Relaxed surfaces of TaTiC2 (R-3m)

Miller indices refer to the conventional cell with roughly a = 3.1 Å, c = 15.2 Å. A slab's termination, or an adsorbate's site, needn't be the most stable one. Unless it was free, the lattice is the bulk crystal's, which may come from another functional.

A (10-14) slab (14 C, 7 Ta and 7 Ti atoms), relaxed in r2SCAN:
28
Lattice="3.1142 0 0 0 6.2156 0 0 0 28.1169" pbc="T T F"
C 0 3.098 7.422
C 0 6.197 7.424
Ta 1.557 1.527 7.566
Ti 1.557 4.657 7.563
C 1.557 1.527 9.632
C 1.557 4.67 9.631
Ta 0 3.112 9.683
Ti 0 6.193 9.69
Ti 1.557 1.549 11.839
Ta 1.557 4.655 11.845
C 0 0.01 11.857
C 0 3.086 11.877
C 1.557 1.565 14.049
Ta 0 0 14.058
Ti 0 3.108 14.058
C 1.557 4.65 14.068
C 0 3.13 16.24
Ta 1.557 1.561 16.271
Ti 1.557 4.666 16.278
C 0 6.206 16.26
Ti 0 0.022 18.427
Ta 0 3.104 18.434
C 1.557 1.546 18.485
C 1.557 4.689 18.485
Ti 1.557 1.558 20.554
Ta 1.557 4.689 20.551
C 0 0.019 20.693
C 0 3.117 20.695
